Relaxed structures from a DFT study of Os on W's site at the 1/2⟨111⟩ screw dislocation in W (Im-3m)

They can include metastable forms and reference structures, such as a clean host or a free molecule. Learned potentials proposed many of the starting structures, and made any amorphous part.

The defect in the dipole's cell (OsW692), relaxed in PBEsol with the first 510 atoms held:
693
Lattice="27.0911 -24.573 1.3645 27.0911 24.573 -1.3645 0 0 8.1959" pbc="T T T"
W 27.739 21.22 -1.048
W 14.846 12.286 -0.56
W 38.057 12.286 -0.622
W 18.725 10.058 -0.394
W 18.725 14.513 -0.394
W 34.188 14.516 -0.444
W 18.73 5.598 -0.292
W 22.596 7.825 -0.271
W 30.321 7.82 -0.297
W 26.46 10.053 -0.285
W 22.595 12.285 -0.315
W 30.324 12.285 -0.341
W 26.46 14.517 -0.285
W 22.596 16.746 -0.27
W 30.321 16.75 -0.297
W 26.457 5.587 -0.202
W 26.457 18.983 -0.201
W 30.312 21.222 -0.164
W 18.73 1.13 -0.056
W 9.648 3.382 -0.082
W 22.593 3.359 -0.137
W 26.447 1.117 -0.048
W 26.448 23.455 -0.047
W 9.663 7.834 0.073
W 18.719 -3.354 0.215
W 14.889 -1.138 0.218
W 13.558 5.616 0.33
W 13.552 10.061 0.293
W 4.501 -1.111 0.377
W 50.966 -1.122 0.412
W 36.767 14.515 0.355
W 14.84 -5.6 0.491
W 8.349 1.134 0.536
W 17.436 7.83 0.506
W 17.432 12.285 0.46
W 32.9 12.285 0.502
W 32.897 16.749 0.546
W 38.052 -10.062 0.614
W 4.494 3.365 0.618
W 21.306 10.056 0.584
W 29.036 10.053 0.603
W 25.172 12.285 0.616
W 21.306 14.514 0.584
W 29.035 14.518 0.603
W 13.577 1.143 0.677
W 17.444 3.369 0.681
W 21.307 5.595 0.679
W 29.031 5.586 0.688
W 25.172 7.822 0.658
W 25.172 16.748 0.659
W 21.307 18.976 0.68
W 29.031 18.985 0.689
W 10.966 -7.831 0.756
W 10.956 -3.378 0.835
W 25.167 3.355 0.781
W 25.166 21.217 0.783
W 21.302 1.125 0.865
W 8.365 5.604 0.854
W 7.092 -5.594 1.009
W 29.011 -3.359 1.044
W 17.446 -1.116 1.026
W 25.157 -1.118 0.955
W 25.147 -18.984 1.107
W 25.147 -5.588 1.108
W 21.292 -3.351 1.072
W 12.257 3.415 1.137
W 12.257 7.837 1.137
W 32.874 -18.973 1.198
W 21.283 -16.751 1.203
W 29.008 -16.746 1.177
W 25.144 -14.517 1.191
W 21.28 -12.286 1.248
W 29.009 -12.286 1.222
W 25.144 -10.054 1.192
W 21.283 -7.821 1.204
W 29.009 -7.825 1.177
W 49.684 -3.36 1.23
W 7.067 -1.116 1.246
W 32.879 -14.514 1.3
W 32.879 -10.059 1.301
W 17.422 -5.593 1.263
W 16.141 10.059 1.327
W 35.477 12.286 1.317
W 16.141 14.512 1.328
W 17.416 -10.056 1.35
W 13.556 -3.378 1.437
W 3.211 1.126 1.408
W 16.149 5.603 1.419
W 35.476 16.746 1.351
W 13.547 -12.287 1.528
W 36.758 -12.287 1.467
W 13.547 -7.831 1.515
W 20.017 7.828 1.501
W 23.884 10.054 1.53
W 31.611 10.053 1.461
W 20.015 12.285 1.454
W 27.748 12.285 1.518
W 23.884 14.516 1.531
W 31.611 14.518 1.461
W 20.017 16.743 1.502
W 10.935 1.141 1.594
W 7.069 3.37 1.591
W 23.882 5.591 1.617
W 27.747 7.82 1.56
W 27.747 16.75 1.561
W 23.882 18.98 1.618
W 31.605 18.983 1.552
W 40.643 -10.062 1.658
W 16.163 1.133 1.737
W 20.019 3.365 1.655
W 27.739 3.351 1.683
W 27.739 21.22 1.684
W 9.673 -5.6 1.781
W 23.876 1.121 1.778
W 27.728 -23.452 1.859
W 20.012 -1.111 1.896
W 27.729 -1.121 1.861
W 10.956 5.617 1.943
W 23.865 -21.221 1.955
W 27.721 -18.98 2.021
W 27.722 -5.591 2.021
W 23.865 -3.352 1.955
W 23.857 -16.751 2.078
W 31.587 -16.744 2.137
W 27.72 -14.516 2.108
W 23.856 -12.286 2.12
W 27.72 -10.055 2.108
W 23.857 -7.821 2.079
W 31.587 -7.828 2.138
W 19.999 -5.588 2.088
W 5.793 -3.355 2.058
W 16.145 -3.365 2.138
W 9.624 -1.138 2.056
W 38.057 12.286 2.11
W 19.993 -14.518 2.177
W 31.589 -12.286 2.185
W 19.993 -10.054 2.177
W 1.929 -1.114 2.218
W 14.85 7.834 2.201
W 14.846 12.286 2.172
W 35.463 -14.513 2.311
W 16.127 -12.286 2.321
W 35.463 -10.06 2.311
W 16.128 -7.826 2.288
W 5.783 1.13 2.329
W 52.247 1.117 2.321
W 18.725 10.058 2.338
W 18.725 14.513 2.338
W 34.188 14.516 2.288
W 14.865 3.382 2.354
W 18.73 5.598 2.44
W 30.321 7.82 2.435
W 26.46 10.053 2.447
W 22.595 12.285 2.417
W 30.324 12.285 2.391
W 26.46 14.517 2.447
W 30.321 16.75 2.435
W 39.348 -12.287 2.501
W 12.256 -10.059 2.502
W 12.257 -5.603 2.502
W 12.258 -1.144 2.499
W 26.457 5.587 2.53
W 22.596 7.825 2.461
W 22.596 16.746 2.462
W 26.457 18.983 2.531
W 9.648 3.382 2.65
W 22.593 3.359 2.595
W 30.312 21.222 2.568
W 18.73 1.13 2.676
W 26.447 1.117 2.684
W 26.448 23.455 2.685
W 22.584 -1.114 2.787
W 9.663 7.834 2.805
W 26.437 -21.217 2.856
W 8.368 -3.366 2.867
W 18.719 -3.354 2.947
W 26.438 -3.355 2.857
W 22.573 -18.986 2.95
W 30.297 -18.976 2.959
W 26.432 -16.749 2.979
W 22.568 -14.518 3.035
W 26.432 -12.285 3.023
W 22.568 -10.053 3.035
W 26.432 -7.823 2.98
W 22.573 -5.587 2.95
W 30.297 -5.596 2.959
W 14.889 -1.138 2.95
W 13.552 10.061 3.025
W 34.168 -16.743 3.132
W 30.298 -14.515 3.054
W 18.704 -12.286 3.137
W 30.298 -10.057 3.055
W 18.707 -7.823 3.093
W 4.501 -1.111 3.109
W 50.966 -1.122 3.144
W 13.558 5.616 3.062
W 36.767 14.515 3.087
W 34.172 -12.286 3.178
W 14.84 -5.6 3.223
W 17.436 7.83 3.238
W 17.432 12.285 3.192
W 32.9 12.285 3.234
W 38.052 -14.512 3.345
W 14.837 -10.058 3.283
W 38.052 -10.062 3.346
W 8.349 1.134 3.268
W 21.306 10.056 3.316
W 29.036 10.053 3.335
W 25.172 12.285 3.348
W 21.306 14.514 3.316
W 29.035 14.518 3.335
W 32.897 16.749 3.278
W 13.577 1.143 3.409
W 4.494 3.365 3.35
W 17.444 3.369 3.413
W 21.307 5.595 3.411
W 29.031 5.586 3.42
W 25.172 7.822 3.39
W 25.172 16.748 3.391
W 21.307 18.976 3.412
W 29.031 18.985 3.421
W 10.966 -7.831 3.488
W 25.167 3.355 3.513
W 25.166 21.217 3.515
W 10.956 -3.378 3.567
W 21.302 1.125 3.597
W 8.365 5.604 3.586
W 7.092 -5.594 3.741
W 25.157 -1.118 3.687
W 29.011 -21.213 3.774
W 25.147 -18.984 3.839
W 25.147 -5.588 3.84
W 21.292 -3.351 3.804
W 29.011 -3.359 3.776
W 17.446 -1.116 3.758
W 32.874 -18.973 3.93
W 21.283 -16.751 3.935
W 29.008 -16.746 3.909
W 25.144 -14.517 3.923
W 25.144 -10.054 3.924
W 21.283 -7.821 3.936
W 29.009 -7.825 3.909
W 12.257 3.415 3.869
W 12.257 7.837 3.869
W 32.879 -14.514 4.032
W 21.28 -12.286 3.98
W 29.009 -12.286 3.954
W 32.879 -10.059 4.033
W 17.422 -5.593 3.995
W 49.684 -3.36 3.962
W 7.067 -1.116 3.978
W 35.477 12.286 4.049
W 17.416 -10.056 4.082
W 3.211 1.126 4.14
W 16.141 10.059 4.059
W 16.141 14.512 4.06
W 35.476 16.746 4.083
W 36.758 -12.287 4.199
W 13.547 -7.831 4.247
W 13.556 -3.378 4.169
W 16.149 5.603 4.151
W 20.017 7.828 4.233
W 31.611 10.053 4.193
W 20.015 12.285 4.186
W 31.611 14.518 4.193
W 20.017 16.743 4.234
W 13.547 -12.287 4.26
W 10.935 1.141 4.326
W 7.069 3.37 4.323
W 23.882 5.591 4.349
W 27.747 7.82 4.292
W 23.884 10.054 4.262
W 27.748 12.285 4.25
W 23.884 14.516 4.263
W 27.747 16.75 4.293
W 31.605 18.983 4.283
W 40.643 -10.062 4.39
W 20.019 3.365 4.387
W 27.739 3.351 4.415
W 23.882 18.98 4.35
W 27.739 21.22 4.416
W 9.673 -5.6 4.513
W 16.163 1.133 4.469
W 23.876 1.121 4.51
W 27.728 -23.452 4.591
W 20.012 -1.111 4.628
W 27.729 -1.121 4.593
W 23.865 -21.221 4.687
W 23.865 -3.352 4.687
W 10.956 5.617 4.675
W 27.721 -18.98 4.753
W 23.857 -16.751 4.81
W 27.72 -14.516 4.84
W 27.72 -10.055 4.84
W 23.857 -7.821 4.811
W 19.999 -5.588 4.82
W 27.722 -5.591 4.753
W 5.793 -3.355 4.79
W 9.624 -1.138 4.788
W 38.057 12.286 4.842
W 31.587 -16.744 4.869
W 19.993 -14.518 4.909
W 23.856 -12.286 4.852
W 31.589 -12.286 4.917
W 19.993 -10.054 4.909
W 31.587 -7.828 4.87
W 16.145 -3.365 4.87
W 14.85 7.834 4.933
W 14.846 12.286 4.904
W 35.463 -14.513 5.043
W 35.463 -10.06 5.043
W 16.128 -7.827 5.02
W 1.929 -1.114 4.95
W 34.188 14.516 5.02
W 16.127 -12.286 5.053
W 5.783 1.13 5.061
W 52.247 1.117 5.053
W 14.865 3.382 5.086
W 18.725 10.058 5.07
W 22.595 12.285 5.149
W 30.324 12.285 5.123
W 18.725 14.513 5.07
W 39.348 -12.287 5.233
W 12.256 -10.059 5.234
W 12.257 -5.603 5.234
W 12.258 -1.144 5.231
W 18.73 5.598 5.172
W 22.596 7.825 5.193
W 30.321 7.82 5.167
W 26.46 10.053 5.179
W 26.46 14.517 5.179
W 22.596 16.746 5.194
W 30.321 16.75 5.167
W 22.593 3.359 5.327
W 26.457 5.587 5.262
W 26.457 18.983 5.263
W 30.312 21.222 5.3
W 18.73 1.13 5.408
W 26.447 1.117 5.416
W 9.648 3.382 5.382
W 26.448 23.455 5.417
W 22.584 -1.114 5.519
W 9.663 7.834 5.537
W 26.437 -21.217 5.588
W 8.368 -3.366 5.599
W 26.438 -3.355 5.589
W 22.573 -18.986 5.682
W 30.297 -18.976 5.691
W 26.432 -16.749 5.711
W 26.432 -7.823 5.712
W 22.573 -5.587 5.682
W 30.297 -5.596 5.691
W 18.719 -3.354 5.679
W 14.889 -1.138 5.682
W 22.568 -14.518 5.767
W 30.298 -14.515 5.786
W 26.432 -12.285 5.755
W 22.568 -10.053 5.767
W 30.298 -10.057 5.786
W 18.707 -7.823 5.825
W 4.501 -1.111 5.841
W 13.558 5.616 5.794
W 13.552 10.061 5.757
W 36.767 14.515 5.819
W 34.168 -16.743 5.864
W 18.704 -12.286 5.869
W 34.172 -12.286 5.91
W 50.966 -1.122 5.876
W 17.432 12.285 5.924
W 14.837 -10.058 6.015
W 14.84 -5.6 5.955
W 8.349 1.134 6
W 17.436 7.83 5.97
W 21.306 10.056 6.048
W 32.9 12.285 5.966
W 21.306 14.514 6.048
W 32.897 16.749 6.01
W 38.052 -14.512 6.077
W 38.052 -10.062 6.078
W 13.577 1.143 6.141
W 4.494 3.365 6.082
W 17.444 3.369 6.145
W 21.307 5.595 6.143
W 25.172 7.822 6.122
W 29.036 10.053 6.067
W 25.172 12.285 6.08
W 29.035 14.518 6.067
W 25.172 16.748 6.123
W 21.307 18.976 6.144
W 10.966 -7.831 6.22
W 25.167 3.355 6.245
W 29.031 5.586 6.152
W 29.031 18.985 6.153
W 25.166 21.217 6.247
W 10.956 -3.378 6.299
W 21.302 1.125 6.329
W 8.365 5.604 6.318
W 25.157 -1.118 6.419
W 29.011 -21.213 6.506
W 7.092 -5.594 6.473
W 21.292 -3.351 6.536
W 29.011 -3.359 6.508
W 17.446 -1.116 6.49
W 25.147 -18.984 6.571
W 29.008 -16.746 6.641
W 29.009 -7.825 6.641
W 25.147 -5.588 6.572
W 12.257 3.415 6.601
W 12.257 7.837 6.601
W 32.874 -18.973 6.662
W 21.283 -16.751 6.667
W 25.144 -14.517 6.655
W 21.28 -12.286 6.712
W 29.009 -12.286 6.686
W 25.144 -10.054 6.655
W 21.283 -7.821 6.668
W 17.422 -5.593 6.727
W 49.684 -3.36 6.693
W 7.067 -1.116 6.71
W 32.879 -14.514 6.764
W 17.416 -10.056 6.814
W 32.879 -10.059 6.765
W 16.141 10.059 6.791
W 35.477 12.286 6.781
W 16.141 14.512 6.792
W 35.476 16.746 6.815
W 36.758 -12.287 6.931
W 13.556 -3.378 6.901
W 3.211 1.126 6.872
W 16.149 5.603 6.883
W 31.611 10.053 6.925
W 20.015 12.285 6.918
W 31.611 14.518 6.926
W 13.547 -12.287 6.992
W 13.547 -7.831 6.979
W 20.017 7.828 6.965
W 27.747 7.82 7.024
W 23.884 10.054 6.994
W 27.748 12.285 6.982
W 23.884 14.516 6.995
W 20.017 16.743 6.966
W 27.747 16.75 7.025
W 31.605 18.983 7.016
W 40.643 -10.062 7.122
W 10.935 1.141 7.058
W 7.069 3.37 7.055
W 20.019 3.365 7.119
W 27.739 3.351 7.147
W 23.882 5.591 7.081
W 23.882 18.98 7.082
W 9.673 -5.6 7.245
W 16.163 1.133 7.201
W 23.876 1.121 7.242
W 27.728 -23.452 7.323
W 27.729 -1.121 7.325
W 23.865 -21.221 7.419
W 23.865 -3.352 7.419
W 20.012 -1.111 7.36
W 10.956 5.617 7.407
W 27.721 -18.98 7.485
W 23.857 -16.751 7.542
W 23.857 -7.821 7.543
W 27.722 -5.591 7.485
W 5.793 -3.355 7.522
W 9.624 -1.138 7.52
W 31.587 -16.744 7.601
W 19.993 -14.518 7.641
W 27.72 -14.516 7.572
W 23.856 -12.286 7.584
W 31.589 -12.286 7.649
W 19.993 -10.054 7.641
W 27.72 -10.055 7.572
W 31.587 -7.828 7.602
W 19.999 -5.588 7.552
W 16.145 -3.365 7.602
W 1.929 -1.114 7.682
W 14.85 7.834 7.665
W 35.463 -14.513 7.775
W 16.127 -12.286 7.785
W 35.463 -10.06 7.775
W 16.128 -7.827 7.752
W 5.783 1.13 7.793
W 52.247 1.117 7.785
W 14.865 3.382 7.819
W 39.348 -12.287 7.966
W 12.256 -10.059 7.966
W 12.257 -5.603 7.966
W 12.258 -1.144 7.963
W 26.437 -21.217 8.32
W 8.368 -3.366 8.331
W 26.438 -3.355 8.321
W 22.584 -1.114 8.251
W 22.573 -18.986 8.414
W 30.297 -18.976 8.423
W 26.432 -16.749 8.443
W 26.432 -7.823 8.444
W 22.573 -5.587 8.414
W 30.297 -5.596 8.423
W 22.568 -14.518 8.499
W 30.298 -14.515 8.518
W 26.432 -12.285 8.487
W 22.568 -10.053 8.499
W 30.298 -10.057 8.519
W 34.168 -16.743 8.596
W 18.704 -12.286 8.601
W 34.172 -12.286 8.642
W 18.707 -7.823 8.557
W 14.837 -10.058 8.748
W 38.052 -14.512 8.809
W 29.011 -21.213 9.238
W 34.189 10.055 -0.442
W 30.311 3.35 -0.162
W 44.513 5.59 -0.109
W 40.654 3.35 0.054
W 40.637 7.823 0.15
W 34.164 -3.367 0.233
W 38.044 -1.101 0.245
W 47.109 -3.366 0.288
W 43.254 -1.128 0.362
W 36.767 5.587 0.431
W 36.768 10.055 0.358
W 47.106 1.11 0.525
W 32.898 7.822 0.549
W 38.048 -5.608 0.58
W 36.712 1.138 0.727
W 32.882 3.353 0.7
W 47.091 5.589 0.719
W 41.94 -7.832 0.834
W 43.241 3.357 0.752
W 29.02 1.113 0.854
W 43.219 7.824 0.92
W 41.949 -3.368 0.986
W 32.875 -1.131 0.969
W 45.82 -5.6 1.072
W 39.347 5.583 1.142
W 39.348 10.056 1.138
W 32.876 -5.598 1.202
Os 39.326 1.159 1.185
W 17.414 -14.519 1.35
W 36.748 -3.368 1.292
W 45.821 -1.132 1.303
W 36.756 -7.831 1.439
W 49.675 1.113 1.42
W 35.477 7.825 1.356
W 41.974 1.133 1.525
W 35.454 3.36 1.519
W 45.812 3.353 1.572
W 31.605 5.588 1.555
W 40.647 -5.609 1.694
W 31.59 1.11 1.748
W 41.926 5.583 1.846
W 44.526 -7.83 1.87
W 35.443 -1.128 1.911
W 41.927 10.055 1.918
W 31.586 -3.365 1.986
W 44.532 -3.368 2.043
W 40.655 -1.093 2.05
W 38.059 7.823 2.128
W 35.458 -5.601 2.223
W 48.394 -1.128 2.228
W 38.035 3.359 2.229
W 34.19 10.054 2.29
W 44.538 1.114 2.379
W 48.383 3.351 2.436
W 34.182 5.59 2.384
W 39.348 -7.835 2.502
W 39.354 -3.399 2.503
W 34.151 1.115 2.624
W 30.311 3.351 2.57
W 44.511 5.591 2.622
W 43.236 -5.6 2.782
W 30.302 -1.126 2.777
W 40.643 3.353 2.79
W 40.637 7.823 2.881
W 34.163 -3.368 2.963
W 47.109 -3.367 3.019
W 38.028 -1.143 2.99
W 18.706 -16.751 3.09
W 34.169 -7.83 3.135
W 43.248 -1.129 3.085
W 36.768 10.055 3.09
W 36.759 5.6 3.163
W 38.048 -5.61 3.31
W 47.104 1.11 3.255
W 32.898 7.822 3.282
W 32.882 3.352 3.433
W 36.69 1.13 3.459
W 43.238 3.36 3.484
W 47.09 5.589 3.451
W 41.94 -7.833 3.566
W 29.02 1.113 3.587
W 41.953 -3.374 3.715
W 32.874 -1.131 3.701
W 43.217 7.821 3.65
W 45.82 -5.6 3.803
W 32.876 -5.598 3.934
W 39.323 1.139 3.898
W 39.344 5.587 3.87
W 39.348 10.056 3.869
W 36.739 -3.38 4.024
W 45.824 -1.133 4.035
W 17.415 -14.517 4.082
W 35.478 7.822 4.089
W 36.755 -7.832 4.171
W 49.675 1.113 4.151
W 41.98 1.132 4.274
W 35.454 3.364 4.25
W 45.811 3.353 4.304
W 31.605 5.588 4.287
W 40.648 -5.613 4.429
W 31.59 1.11 4.48
W 44.525 -7.83 4.602
W 35.438 -1.137 4.649
W 41.928 5.588 4.579
W 31.585 -3.366 4.718
W 41.927 10.054 4.65
W 44.532 -3.368 4.774
W 40.674 -1.129 4.778
W 38.059 7.825 4.863
W 35.458 -5.602 4.956
W 48.393 -1.127 4.96
W 38.045 3.368 4.955
W 34.189 10.054 5.022
W 44.543 1.112 5.105
W 34.181 5.592 5.118
W 39.347 -7.835 5.234
W 39.348 -3.407 5.233
W 48.383 3.351 5.167
W 30.312 3.35 5.303
W 34.157 1.112 5.359
W 44.514 5.592 5.353
W 43.237 -5.602 5.515
W 30.303 -1.127 5.509
W 40.651 3.367 5.526
W 40.637 7.824 5.611
W 34.163 -3.368 5.697
W 38.029 -1.139 5.711
W 18.706 -16.75 5.822
W 47.11 -3.368 5.751
W 43.262 -1.139 5.819
W 36.769 10.054 5.821
W 34.17 -7.829 5.867
W 36.767 5.589 5.895
W 38.047 -5.613 6.042
W 47.105 1.11 5.988
W 32.899 7.822 6.013
W 36.72 1.133 6.181
W 32.885 3.352 6.165
W 43.243 3.364 6.217
W 47.091 5.589 6.183
W 41.94 -7.833 6.298
W 29.02 1.113 6.318
W 41.955 -3.377 6.45
W 32.873 -1.132 6.433
W 43.217 7.822 6.383
W 45.82 -5.6 6.536
W 39.351 5.587 6.609
W 39.348 10.056 6.603
W 32.876 -5.598 6.666
W 39.355 1.137 6.651
W 17.415 -14.518 6.813
W 36.743 -3.375 6.758
W 45.823 -1.132 6.768
W 35.479 7.822 6.821
W 36.755 -7.832 6.904
W 49.675 1.113 6.883
W 42.015 1.126 6.991
W 35.457 3.361 6.982
W 45.814 3.353 7.036
W 31.605 5.588 7.02
W 40.647 -5.61 7.16
W 31.591 1.11 7.213
W 44.526 -7.83 7.334
W 41.935 5.599 7.312
W 35.449 -1.13 7.382
W 41.927 10.055 7.382
W 31.586 -3.366 7.451
W 44.533 -3.369 7.509
W 40.675 -1.132 7.502
W 38.059 7.823 7.593
W 35.459 -5.599 7.689
W 48.394 -1.128 7.692
W 38.047 3.357 7.691
W 44.547 1.115 7.841
W 34.183 5.59 7.849
W 48.384 3.351 7.899
W 39.347 -7.835 7.967
W 39.341 -3.398 7.964
W 34.156 1.115 8.086
W 43.237 -5.602 8.247
W 30.301 -1.127 8.241
W 18.706 -16.75 8.554
W 34.169 -7.83 8.599
